Relaxed structures from a DFT study of these cases:
- a Ga dangling bond (backed by three As) with added H near the interface of HfO2 on GaAs(110)
- a Ga dangling bond (backed by three As) near the interface of HfO2 on GaAs(110)

They can include metastable forms and reference structures, such as a clean host or a free molecule. Learned potentials proposed many of the starting structures, and made any amorphous part.

A periodic cell (As48Ga48H5Hf39O78, charge +1), relaxed in r2SCAN:
218
Lattice="11.3358 0 0 0 12.0234 0 -0.0142 0.5917 27.5038" pbc="T T T"
Ga 8.196 2.276 0.092
As 1.24 0.111 0.306
As 6.886 4.374 0.284
Ga 2.817 2.052 0.429
As 1.315 4.042 0.435
Ga 8.688 10.374 0.477
Ga 8.491 6.163 0.622
As 7.331 8.321 0.646
Ga 2.64 10.152 0.566
As 1.28 8.081 0.722
Ga 2.614 6.032 0.798
Ga 5.822 0.189 2.13
As 9.807 2.18 2.197
Ga 0.01 0.235 2.4
As 4.291 2.127 2.409
Ga 11.299 4.093 2.45
Ga 5.653 4.182 2.402
As 4.3 10.241 2.359
As 4.314 6.212 2.499
Ga 5.693 8.242 2.488
As 9.941 6.143 2.555
As 9.952 10.258 2.561
Ga 11.24 8.201 2.689
As 7.097 0.174 4.272
Ga 8.515 2.19 4.302
As 1.427 0.216 4.426
Ga 2.889 2.185 4.418
As 1.453 4.175 4.405
As 7.077 4.164 4.411
Ga 2.833 10.223 4.369
Ga 2.869 6.194 4.487
Ga 8.485 6.161 4.503
As 1.451 8.197 4.549
As 7.102 8.193 4.484
Ga 8.495 10.204 4.512
Ga 5.392 0.194 5.983
As 9.937 2.185 6.336
Ga 0.037 4.186 6.402
Ga 5.718 4.197 6.441
As 4.212 10.165 6.422
Ga 0.027 0.191 6.456
As 4.237 2.232 6.478
As 4.29 6.194 6.494
As 9.94 6.185 6.47
Ga 0.023 8.194 6.537
Ga 5.708 8.201 6.474
As 9.949 10.205 6.498
H 6.769 12.039 7.231
Ga 8.611 2.27 8.393
As 1.468 4.2 8.39
As 1.403 0.185 8.5
Ga 2.828 2.165 8.501
As 7.099 4.191 8.463
Ga 2.887 6.197 8.512
Ga 8.529 6.194 8.475
As 1.456 8.181 8.521
As 7.108 8.209 8.489
Ga 2.821 10.222 8.471
Ga 8.658 10.106 8.574
As 7.333 12.188 8.661
As 10.025 2.229 10.381
Ga 0.102 4.224 10.397
Ga 5.61 12.188 10.425
As 4.235 2.177 10.498
Ga 5.645 4.189 10.463
As 4.27 6.212 10.541
As 9.948 6.179 10.468
Ga 5.665 8.229 10.477
As 4.193 10.198 10.484
Ga 0.101 8.122 10.57
As 10.062 10.14 10.574
Ga 0.047 12.215 10.576
As 7.298 12.195 12.22
Ga 8.511 2.296 12.276
As 1.546 4.186 12.358
Ga 8.401 6.22 12.376
As 7.042 4.202 12.451
As 7.039 8.235 12.471
Ga 8.582 10.122 12.527
Ga 2.742 10.21 12.529
Ga 2.913 2.141 12.614
As 1.482 8.107 12.607
Ga 3 6.148 12.694
As 1.38 12.237 12.668
Ga 5.686 12.114 13.95
As 10.028 2.349 14.221
Ga -0.002 4.512 14.168
As 9.676 6.248 14.425
Ga 11.181 8.201 14.437
As 4.18 10.236 14.422
Ga 5.708 4.171 14.543
Ga 5.67 8.254 14.531
As 4.359 2.074 14.577
As 9.797 10.198 14.694
Ga 11.121 12.235 14.651
As 4.329 6.192 14.778
H 8.977 2.407 15.31
O 1.188 5.089 15.42
O 6.505 11.697 15.599
H 6.631 8.493 15.735
O 7.032 4.135 15.961
O 0.403 8.034 16.326
O 0.078 0.731 16.524
Hf 4.369 11.945 16.636
Hf 8.33 5.633 16.752
Hf 1.556 6.27 16.848
O 8.662 7.904 17.223
O 9.061 3.836 17.325
Hf 10.24 9.077 17.348
O 6.528 6.313 17.437
Hf 7.237 11.629 17.393
O 3.078 1.208 17.474
O 5.851 1.209 17.476
O 2.733 10.768 17.486
Hf 6.923 2.881 17.628
O 3.23 7.505 17.634
O 8.528 1.328 17.695
Hf 10.387 2.351 17.663
O 2.88 4.935 17.726
O 5.088 3.798 17.85
O 5.375 10.526 17.781
O 8.98 10.671 17.822
O 0.205 5.533 18.036
Hf 4.633 5.957 18.016
Hf 1.294 12.204 18.07
O 1.079 2.48 18.212
Hf 3.206 3.037 18.392
Hf 3.702 9.309 18.485
O 0.067 10.434 18.686
O 8.709 5.969 18.76
Hf 7.416 7.589 18.94
O 10.808 0.95 19.144
O 10.636 7.948 19.06
O 5.273 7.776 19.237
O 7.249 11.81 19.499
Hf 10.543 5.939 19.65
Hf 9.323 11.708 19.615
O 7.154 3.236 19.664
O 10.418 3.477 19.686
O 2.152 9.08 19.869
O 7.697 9.294 19.893
O 1.929 0.684 19.995
O 4.34 2.152 20.046
O 4.914 5.241 19.985
O 2.25 3.759 20.062
O 4.199 10.384 20.225
Hf 0.718 2.42 20.45
Hf 0.163 9.166 20.382
Hf 6.275 10.495 20.654
O 7.245 6.836 20.835
Hf 8.774 3.404 20.938
O 8.928 1.264 20.984
Hf 5.526 3.463 20.972
O 0.668 6.395 21.045
O 10.13 10.614 21.097
Hf 3.489 0.596 21.248
O 9.406 5.295 21.238
Hf 5.254 6.805 21.269
O 3.283 7.076 21.456
Hf 2.263 5.173 21.564
O 5.423 12.117 21.624
O 10.041 8.046 21.689
Hf 3.122 9.173 21.747
O 5.288 8.837 21.884
O 0.159 1.288 22.098
O 0.886 3.706 22.125
O 7.213 4.346 22.124
O 4.104 4.289 22.25
O 1.137 8.928 22.243
O 7.53 10.862 22.35
O 2.888 1.874 22.593
Hf 8.175 6.271 22.585
O 3.053 11.067 22.58
O 5.929 2.324 22.718
Hf 9.19 9.583 22.744
Hf 9.66 0.902 22.875
O 9.318 3 22.865
Hf 0.196 7.254 23.066
O 5.865 6.511 23.189
O 7.739 8.272 23.347
O 1.774 5.899 23.387
Hf 6.255 12.278 23.417
O 9.989 6.059 23.623
Hf 0.937 2.425 23.757
O 10.026 11.147 23.809
Hf 5.801 8.658 23.919
O 3.53 8.818 23.942
Hf 4.217 3.049 23.966
Hf 7.585 3.19 24.007
O 7.906 1.145 24.06
O 10.248 8.605 24.188
O 5.531 10.609 24.315
O 4.585 0.966 24.502
O 7.806 5.33 24.488
O 10.705 1.455 24.627
Hf 3.408 11.397 24.566
O 1.712 12.45 24.681
O 2.42 3.22 24.849
O 3.998 5.052 24.79
O 0.177 4.227 24.902
O 5.912 3.54 25.026
Hf 5.809 5.693 25.194
O 0.876 7.28 25.176
Hf 2.025 5.259 25.29
O 0.954 9.878 25.339
Hf 9.809 5.093 25.38
Hf 11.294 11.676 25.401
O 5.677 7.63 25.572
Hf 2.549 8.542 25.661
O 8.809 3.377 25.794
Hf 10.726 8.578 26.088
O 3.41 10.316 26.318
O 3.105 6.776 26.432
O 9.73 6.786 26.575
O 10.003 10.434 26.613
H 3.877 2.617 26.799
H 6.41 8.878 26.958
As 7.036 0.704 27.463

A periodic cell (As48Ga48H5Hf39O78, charge +1), relaxed in r2SCAN:
218
Lattice="11.3358 0 0 0 12.0234 0 -0.0142 0.5917 27.5038" pbc="T T T"
Ga 8.207 2.27 0.106
As 1.249 0.11 0.296
As 6.9 4.373 0.285
Ga 2.831 2.049 0.41
As 1.32 4.04 0.427
Ga 8.691 10.378 0.475
Ga 8.497 6.17 0.621
As 7.334 8.325 0.643
Ga 2.656 10.156 0.57
As 1.293 8.081 0.716
Ga 2.623 6.027 0.796
Ga 5.847 0.19 2.188
As 9.814 2.181 2.192
Ga 0.015 0.234 2.391
As 4.304 2.125 2.381
Ga 11.301 4.094 2.447
Ga 5.662 4.179 2.405
As 4.312 10.249 2.363
As 4.322 6.21 2.493
Ga 5.696 8.245 2.491
As 9.959 10.257 2.546
As 9.947 6.147 2.552
Ga 11.251 8.206 2.688
As 7.077 0.178 4.348
Ga 8.511 2.164 4.294
As 1.434 0.221 4.412
Ga 2.917 2.169 4.387
As 1.464 4.161 4.392
As 7.079 4.155 4.418
Ga 2.872 10.25 4.387
Ga 2.86 6.192 4.47
Ga 8.468 6.165 4.489
As 1.481 8.216 4.534
As 7.102 8.205 4.485
Ga 8.494 10.229 4.489
As 9.922 2.191 6.332
Ga 0.014 0.198 6.426
Ga 5.685 0.182 6.368
As 4.255 2.18 6.418
Ga 0.018 4.188 6.368
Ga 5.681 4.181 6.439
As 9.952 6.203 6.437
As 4.258 10.215 6.419
As 4.284 6.195 6.473
Ga 0.04 8.204 6.502
Ga 5.681 8.214 6.466
As 9.963 10.198 6.458
Ga 8.507 2.193 8.345
Ga 2.764 2.18 8.366
As 1.439 4.222 8.367
As 7.124 4.229 8.436
Ga 8.548 6.216 8.433
Ga 2.845 10.22 8.427
As 7.144 12.162 8.354
Ga 2.876 6.209 8.476
As 1.455 8.196 8.501
As 7.111 8.215 8.462
Ga 8.579 10.182 8.469
As 1.395 12.197 8.476
H 5.266 2.185 8.995
As 4.409 2.188 10.249
As 9.964 2.206 10.33
Ga 0.044 4.194 10.345
As 9.946 6.188 10.45
Ga 5.669 8.251 10.445
Ga 5.751 12.092 10.36
Ga 5.706 4.308 10.451
As 4.254 6.251 10.519
Ga 0.074 8.152 10.524
As 4.192 10.213 10.469
As 10.009 10.162 10.501
Ga 0.011 12.221 10.523
As 7.303 12.189 12.239
Ga 8.508 2.293 12.259
As 1.536 4.211 12.312
Ga 8.412 6.24 12.362
As 7.06 4.217 12.456
As 7.034 8.242 12.452
Ga 8.593 10.118 12.493
Ga 2.756 10.202 12.508
As 1.455 8.122 12.576
Ga 3.006 6.18 12.668
As 1.314 12.19 12.662
Ga 2.637 2.163 13.009
Ga 5.673 12.043 13.935
As 10.024 2.358 14.205
Ga -0.006 4.522 14.155
As 9.678 6.256 14.417
Ga 11.186 8.206 14.435
As 4.146 10.216 14.436
Ga 5.72 4.226 14.53
Ga 5.676 8.257 14.515
As 4.419 2.082 14.557
As 9.761 10.179 14.691
Ga 11.062 12.221 14.673
As 4.309 6.211 14.765
H 8.974 2.466 15.289
O 1.197 5.077 15.404
O 6.473 11.692 15.606
H 6.628 8.491 15.726
O 7.028 4.14 15.95
O 0.408 8.031 16.322
O 0.071 0.726 16.521
Hf 4.378 11.926 16.649
Hf 8.332 5.639 16.755
Hf 1.558 6.258 16.841
O 8.664 7.893 17.22
O 9.055 3.834 17.32
O 3.076 1.209 17.444
O 6.526 6.31 17.433
Hf 10.245 9.067 17.352
Hf 7.25 11.634 17.393
O 5.852 1.209 17.477
O 2.74 10.762 17.496
Hf 6.923 2.884 17.625
O 3.227 7.493 17.636
O 8.526 1.328 17.673
Hf 10.386 2.353 17.67
O 2.881 4.926 17.718
O 5.086 3.795 17.84
O 5.38 10.519 17.79
O 8.989 10.669 17.815
O 0.199 5.526 18.02
Hf 4.635 5.949 18.026
Hf 1.294 12.198 18.066
O 1.08 2.473 18.205
Hf 3.208 3.027 18.39
Hf 3.704 9.295 18.495
O 0.072 10.424 18.685
O 8.709 5.963 18.76
Hf 7.414 7.584 18.946
O 10.807 0.94 19.139
O 10.638 7.938 19.057
O 5.275 7.771 19.236
O 7.256 11.802 19.489
Hf 10.547 5.929 19.647
Hf 9.33 11.693 19.621
O 7.156 3.229 19.659
O 10.418 3.468 19.677
O 2.156 9.069 19.87
O 7.707 9.292 19.886
O 1.937 0.683 19.982
O 4.344 2.147 20.036
O 4.923 5.235 19.98
O 2.251 3.754 20.057
O 4.204 10.372 20.228
Hf 0.169 9.151 20.386
Hf 0.722 2.413 20.45
Hf 6.28 10.486 20.653
O 7.247 6.832 20.837
Hf 8.775 3.398 20.94
O 8.932 1.254 20.978
Hf 5.53 3.452 20.975
O 0.673 6.393 21.034
O 10.141 10.603 21.099
Hf 3.493 0.59 21.247
O 9.411 5.288 21.233
Hf 5.257 6.79 21.281
O 3.287 7.068 21.451
Hf 2.263 5.168 21.563
O 5.429 12.112 21.614
O 10.047 8.039 21.689
Hf 3.129 9.165 21.754
O 5.297 8.825 21.881
O 0.162 1.281 22.093
O 0.882 3.702 22.116
O 7.218 4.341 22.121
O 4.111 4.291 22.243
O 1.143 8.919 22.242
O 7.536 10.856 22.342
O 2.892 1.876 22.579
Hf 8.18 6.265 22.589
O 3.056 11.064 22.577
O 5.93 2.319 22.712
Hf 9.196 9.575 22.749
Hf 9.663 0.893 22.875
O 9.321 2.992 22.861
Hf 0.2 7.248 23.073
O 5.873 6.503 23.194
O 7.744 8.266 23.347
O 1.776 5.891 23.383
Hf 6.257 12.274 23.412
O 9.993 6.051 23.623
Hf 0.935 2.424 23.755
O 10.028 11.141 23.808
Hf 5.804 8.652 23.922
O 3.537 8.81 23.939
Hf 4.222 3.047 23.965
Hf 7.597 3.185 24.018
O 7.909 1.138 24.056
O 10.258 8.599 24.188
O 5.535 10.605 24.306
O 4.588 0.962 24.493
O 7.812 5.326 24.489
O 10.706 1.45 24.621
Hf 3.408 11.395 24.566
O 1.716 12.454 24.67
O 2.421 3.22 24.834
O 4.005 5.046 24.79
O 0.179 4.222 24.897
O 5.918 3.532 25.022
Hf 5.816 5.685 25.209
O 0.886 7.277 25.172
Hf 2.032 5.256 25.292
O 0.965 9.879 25.329
Hf 9.815 5.089 25.386
Hf 11.303 11.673 25.403
O 5.683 7.624 25.573
Hf 2.557 8.54 25.666
O 8.815 3.371 25.789
Hf 10.736 8.578 26.093
O 3.422 10.315 26.314
O 3.115 6.771 26.425
O 9.74 6.789 26.57
O 10.012 10.432 26.605
H 3.875 2.619 26.763
H 6.413 8.889 26.956
As 7.034 0.706 27.493

A periodic cell (As48Ga48H5Hf39O78, net moment 1 μB), relaxed in r2SCAN:
218
Lattice="11.3358 0 0 0 12.0234 0 -0.0142 0.5917 27.5038" pbc="T T T"
Ga 8.208 2.278 0.103
As 1.246 0.115 0.3
As 6.892 4.377 0.279
Ga 2.832 2.055 0.427
As 1.319 4.048 0.426
Ga 8.689 10.387 0.48
Ga 8.482 6.18 0.613
As 7.325 8.338 0.638
Ga 2.654 10.16 0.571
As 1.288 8.087 0.713
Ga 2.623 6.035 0.796
Ga 5.844 0.195 2.187
As 9.809 2.187 2.19
Ga 0.011 0.238 2.399
As 4.292 2.128 2.408
Ga 11.282 4.113 2.437
Ga 5.66 4.178 2.406
As 4.307 10.253 2.366
As 4.325 6.212 2.49
As 9.929 6.162 2.545
Ga 5.695 8.251 2.496
As 9.951 10.263 2.557
Ga 11.247 8.212 2.69
As 7.082 0.176 4.339
Ga 8.512 2.169 4.301
As 1.423 0.225 4.42
Ga 2.865 2.206 4.406
As 1.431 4.194 4.383
As 7.076 4.156 4.417
Ga 2.863 10.25 4.395
Ga 2.867 6.196 4.472
Ga 8.473 6.161 4.503
As 1.482 8.21 4.529
As 7.103 8.2 4.49
Ga 8.496 10.219 4.518
Ga 5.589 0.234 6.275
As 9.929 2.182 6.334
As 4.204 2.227 6.426
Ga 0.026 4.182 6.391
Ga 5.677 4.187 6.44
As 4.249 10.217 6.423
Ga 0.025 0.186 6.457
As 4.283 6.204 6.48
As 9.937 6.187 6.464
Ga 0.051 8.174 6.509
Ga 5.687 8.223 6.475
As 9.989 10.171 6.47
As 6.764 0.638 8.335
Ga 8.526 2.297 8.347
As 1.453 4.198 8.383
Ga 2.837 10.214 8.446
As 1.418 0.184 8.49
Ga 2.839 2.18 8.472
As 7.082 4.245 8.451
Ga 2.881 6.191 8.499
Ga 8.514 6.21 8.464
As 1.462 8.176 8.512
As 7.102 8.196 8.479
Ga 8.769 9.965 8.571
H 7.852 11.333 8.581
As 9.978 2.18 10.33
Ga 5.584 0.227 10.401
Ga 0.063 4.183 10.373
As 4.179 2.209 10.528
Ga 5.629 4.192 10.45
As 4.263 6.22 10.537
As 9.945 6.164 10.457
Ga 5.66 8.244 10.465
As 4.197 10.221 10.471
Ga 0.045 12.192 10.55
Ga 0.14 8.077 10.581
As 10.117 10.083 10.593
Ga 8.5 2.266 12.248
As 7.292 12.167 12.174
As 1.501 4.186 12.356
As 7.04 4.186 12.437
Ga 8.396 6.206 12.36
As 7.034 8.222 12.463
Ga 8.588 10.102 12.5
Ga 2.749 10.213 12.51
Ga 2.876 2.158 12.626
As 1.506 8.095 12.621
Ga 2.996 6.128 12.686
As 1.368 12.234 12.659
Ga 5.701 12.096 13.924
As 10.008 2.337 14.21
Ga 11.305 4.51 14.169
As 9.66 6.255 14.421
Ga 11.184 8.197 14.428
As 4.178 10.232 14.416
Ga 5.713 4.153 14.53
Ga 5.663 8.244 14.521
As 4.367 2.055 14.564
Ga 11.118 12.229 14.635
As 9.793 10.191 14.691
As 4.33 6.17 14.776
H 8.944 2.384 15.287
O 1.159 5.059 15.436
O 6.519 11.702 15.586
H 6.617 8.481 15.733
O 7.036 4.127 15.959
O 0.405 8.024 16.325
O 0.081 0.73 16.518
Hf 4.373 11.95 16.614
Hf 8.332 5.626 16.742
Hf 1.561 6.263 16.835
O 8.663 7.909 17.221
O 9.073 3.833 17.314
Hf 10.243 9.079 17.334
O 6.534 6.31 17.433
Hf 7.237 11.622 17.382
O 3.084 1.207 17.468
O 5.858 1.205 17.469
O 2.738 10.768 17.476
Hf 10.394 2.344 17.648
Hf 6.928 2.877 17.623
O 3.237 7.505 17.626
O 8.534 1.323 17.699
O 2.888 4.931 17.719
O 5.095 3.793 17.849
O 5.381 10.523 17.764
O 8.983 10.671 17.82
Hf 4.638 5.957 18.005
O 0.229 5.541 18.053
Hf 1.299 12.203 18.061
O 1.084 2.48 18.206
Hf 3.213 3.035 18.386
Hf 3.71 9.311 18.471
O 0.077 10.434 18.673
O 8.717 5.966 18.75
Hf 7.422 7.587 18.931
O 10.815 0.95 19.139
O 10.636 7.953 19.056
O 5.279 7.775 19.229
O 7.248 11.809 19.492
Hf 10.547 5.948 19.648
Hf 9.322 11.715 19.605
O 7.16 3.237 19.66
O 10.422 3.477 19.681
O 2.158 9.082 19.86
O 7.698 9.291 19.888
O 1.935 0.684 19.987
O 4.349 2.151 20.041
O 4.919 5.241 19.979
O 2.258 3.757 20.058
O 4.208 10.383 20.213
Hf 0.722 2.421 20.44
Hf 0.168 9.171 20.372
Hf 6.281 10.494 20.65
O 7.251 6.834 20.829
Hf 8.78 3.407 20.933
O 8.928 1.266 20.977
Hf 5.532 3.464 20.969
O 0.673 6.397 21.044
O 10.133 10.617 21.087
Hf 3.494 0.599 21.242
O 9.41 5.297 21.235
Hf 5.26 6.805 21.262
O 3.288 7.076 21.448
Hf 2.267 5.174 21.559
O 5.425 12.114 21.621
O 10.047 8.049 21.682
Hf 3.127 9.173 21.738
O 5.292 8.836 21.877
O 0.162 1.29 22.089
O 0.888 3.708 22.115
O 7.219 4.347 22.12
O 4.11 4.29 22.246
O 1.142 8.93 22.233
O 7.537 10.866 22.344
O 2.892 1.877 22.584
Hf 8.178 6.272 22.582
O 3.056 11.067 22.57
O 5.932 2.324 22.711
Hf 9.197 9.585 22.739
Hf 9.665 0.901 22.867
O 9.324 3 22.858
Hf 0.202 7.257 23.064
O 5.871 6.512 23.182
O 7.743 8.276 23.339
O 1.78 5.9 23.382
Hf 6.259 12.279 23.413
O 9.993 6.063 23.62
Hf 0.938 2.43 23.748
O 10.031 11.149 23.802
Hf 5.802 8.656 23.915
O 3.534 8.82 23.937
Hf 4.222 3.05 23.963
Hf 7.597 3.191 24.009
O 7.912 1.146 24.053
O 10.255 8.609 24.182
O 5.536 10.608 24.306
O 4.588 0.965 24.494
O 7.811 5.334 24.484
O 10.708 1.457 24.618
Hf 3.409 11.395 24.559
O 1.717 12.456 24.669
O 2.422 3.225 24.835
O 4.005 5.05 24.789
O 0.179 4.23 24.893
O 5.919 3.538 25.018
Hf 5.817 5.69 25.2
O 0.882 7.284 25.168
Hf 2.031 5.261 25.289
O 0.961 9.886 25.326
Hf 9.814 5.098 25.381
Hf 11.302 11.681 25.401
O 5.685 7.628 25.566
Hf 2.552 8.546 25.662
O 8.816 3.38 25.785
Hf 10.731 8.585 26.086
O 3.417 10.321 26.31
O 3.113 6.779 26.422
O 9.733 6.798 26.565
O 10.009 10.44 26.603
H 3.872 2.627 26.776
H 6.398 8.92 26.956
As 7.031 0.715 27.487

A periodic cell (As48Ga48H5Hf39O78, net moment 1 μB), relaxed in r2SCAN:
218
Lattice="11.3358 0 0 0 12.0234 0 -0.0142 0.5917 27.5038" pbc="T T T"
Ga 8.211 2.273 0.092
As 1.248 0.109 0.306
As 6.886 4.37 0.278
Ga 2.834 2.05 0.439
As 1.327 4.046 0.426
Ga 8.693 10.385 0.469
Ga 8.475 6.173 0.609
As 7.326 8.335 0.64
Ga 2.66 10.155 0.579
As 1.293 8.082 0.713
Ga 2.628 6.034 0.797
Ga 5.882 0.191 2.118
As 9.816 2.188 2.18
Ga 0.012 0.234 2.406
As 4.301 2.114 2.419
Ga 11.29 4.11 2.434
Ga 5.644 4.176 2.402
As 4.314 10.26 2.37
As 9.921 6.148 2.539
As 4.316 6.215 2.504
Ga 5.688 8.251 2.494
As 9.955 10.253 2.547
Ga 11.235 8.193 2.681
As 7.131 0.176 4.26
Ga 8.521 2.187 4.29
As 1.43 0.223 4.425
Ga 2.898 2.194 4.446
As 1.434 4.182 4.386
As 7.07 4.158 4.411
Ga 2.861 10.238 4.404
Ga 2.841 6.201 4.481
Ga 8.467 6.16 4.5
As 1.441 8.209 4.534
As 7.094 8.196 4.492
Ga 8.499 10.205 4.503
Ga 5.057 0.187 5.508
As 9.931 2.189 6.332
Ga 0.019 0.192 6.444
Ga 0.026 4.189 6.39
Ga 5.691 4.187 6.441
As 4.239 2.235 6.497
As 4.276 6.187 6.48
As 9.927 6.184 6.466
Ga 0.014 8.189 6.521
Ga 5.686 8.19 6.485
As 4.219 10.142 6.457
As 9.946 10.201 6.491
H 6.557 12.084 7.236
Ga 8.573 2.242 8.372
As 1.45 4.2 8.387
As 1.401 0.182 8.492
Ga 2.823 2.172 8.49
As 7.092 4.189 8.454
Ga 2.873 6.195 8.497
Ga 8.519 6.189 8.472
As 1.435 8.175 8.518
As 7.106 8.202 8.487
Ga 8.617 10.133 8.546
Ga 2.814 10.206 8.467
As 7.269 12.184 8.569
As 10 2.218 10.361
Ga 0.078 4.215 10.385
Ga 5.635 4.181 10.448
Ga 5.634 12.188 10.394
As 4.231 2.166 10.494
As 4.264 6.21 10.529
As 9.932 6.174 10.471
Ga 5.656 8.233 10.467
As 4.192 10.206 10.481
Ga 0.073 8.123 10.556
As 10.035 10.145 10.552
Ga 0.034 12.211 10.555
As 7.28 12.19 12.225
Ga 8.499 2.286 12.265
As 1.534 4.177 12.347
As 7.03 4.197 12.446
Ga 8.386 6.218 12.374
As 7.027 8.235 12.472
Ga 8.573 10.124 12.515
Ga 2.742 10.21 12.514
Ga 2.913 2.136 12.602
As 1.472 8.109 12.59
Ga 2.987 6.144 12.67
As 1.374 12.235 12.652
Ga 5.676 12.111 13.95
As 10.02 2.339 14.213
Ga -0.007 4.5 14.16
As 9.675 6.243 14.419
Ga 11.183 8.196 14.427
As 4.162 10.235 14.425
Ga 5.7 4.166 14.536
Ga 5.655 8.254 14.528
As 4.346 2.072 14.583
Ga 11.129 12.23 14.637
As 9.799 10.195 14.689
As 4.311 6.188 14.769
H 8.97 2.394 15.302
O 1.169 5.06 15.433
O 6.496 11.691 15.604
H 6.603 8.486 15.746
O 7.032 4.135 15.958
O 0.409 8.026 16.322
O 0.086 0.729 16.518
Hf 4.375 11.941 16.63
Hf 8.335 5.629 16.742
Hf 1.567 6.263 16.833
O 8.667 7.907 17.217
O 9.072 3.834 17.314
Hf 10.247 9.078 17.337
O 6.535 6.312 17.433
Hf 7.241 11.627 17.392
O 3.087 1.203 17.478
O 5.861 1.209 17.475
O 2.739 10.764 17.486
Hf 6.931 2.881 17.623
O 3.238 7.503 17.633
O 8.537 1.326 17.693
Hf 10.396 2.346 17.65
O 2.891 4.931 17.718
O 5.097 3.796 17.85
O 5.382 10.525 17.785
O 8.987 10.672 17.82
O 0.231 5.541 18.047
Hf 4.641 5.957 18.012
Hf 1.301 12.202 18.066
O 1.087 2.48 18.206
Hf 3.216 3.034 18.388
Hf 3.711 9.307 18.483
O 8.72 5.968 18.749
O 0.075 10.434 18.68
Hf 7.424 7.588 18.933
O 10.817 0.949 19.137
O 10.638 7.952 19.056
O 5.282 7.776 19.232
O 7.256 11.81 19.497
Hf 10.552 5.945 19.647
Hf 9.331 11.71 19.61
O 7.163 3.236 19.659
O 10.426 3.477 19.679
O 2.159 9.079 19.866
O 7.702 9.293 19.886
O 1.936 0.684 19.991
O 4.351 2.151 20.042
O 4.924 5.242 19.98
O 2.261 3.758 20.057
O 4.207 10.382 20.224
Hf 0.727 2.421 20.443
Hf 0.17 9.166 20.377
Hf 6.283 10.493 20.652
O 7.254 6.835 20.829
Hf 8.784 3.406 20.933
O 8.937 1.264 20.977
Hf 5.535 3.462 20.97
O 0.676 6.399 21.042
O 10.139 10.615 21.093
Hf 3.497 0.597 21.246
O 9.414 5.297 21.232
Hf 5.263 6.804 21.266
O 3.292 7.076 21.449
Hf 2.27 5.175 21.561
O 5.43 12.113 21.623
O 10.05 8.048 21.685
Hf 3.13 9.173 21.747
O 5.298 8.835 21.879
O 0.169 1.289 22.091
O 0.892 3.708 22.116
O 7.224 4.346 22.119
O 4.114 4.291 22.244
O 1.145 8.929 22.238
O 7.539 10.861 22.345
O 2.896 1.878 22.584
Hf 8.183 6.273 22.582
O 3.058 11.068 22.577
O 5.935 2.324 22.709
Hf 9.201 9.583 22.745
Hf 9.671 0.9 22.869
O 9.331 3.001 22.856
Hf 0.207 7.256 23.068
O 5.875 6.511 23.183
O 7.748 8.274 23.342
O 1.784 5.899 23.382
Hf 6.263 12.279 23.416
O 9.998 6.06 23.618
Hf 0.943 2.43 23.752
O 10.034 11.149 23.805
Hf 5.806 8.655 23.917
O 3.539 8.815 23.938
O 7.917 1.147 24.045
Hf 4.227 3.05 23.962
Hf 7.602 3.193 24.006
O 10.261 8.606 24.185
O 5.538 10.608 24.307
O 4.592 0.966 24.494
O 7.815 5.335 24.483
O 10.713 1.456 24.619
Hf 3.412 11.397 24.566
O 1.721 12.458 24.672
O 2.428 3.223 24.838
O 4.011 5.05 24.787
O 0.186 4.23 24.893
O 5.925 3.537 25.016
Hf 5.822 5.689 25.202
O 0.887 7.281 25.17
Hf 2.038 5.26 25.291
O 0.968 9.885 25.325
Hf 9.821 5.098 25.38
Hf 11.308 11.679 25.404
O 5.691 7.627 25.567
Hf 2.558 8.545 25.666
O 8.822 3.382 25.779
Hf 10.737 8.581 26.091
O 3.423 10.319 26.313
O 3.12 6.777 26.422
O 9.735 6.796 26.565
O 10.018 10.435 26.603
H 3.875 2.617 26.788
H 6.396 8.92 26.96
As 7.051 0.706 27.414
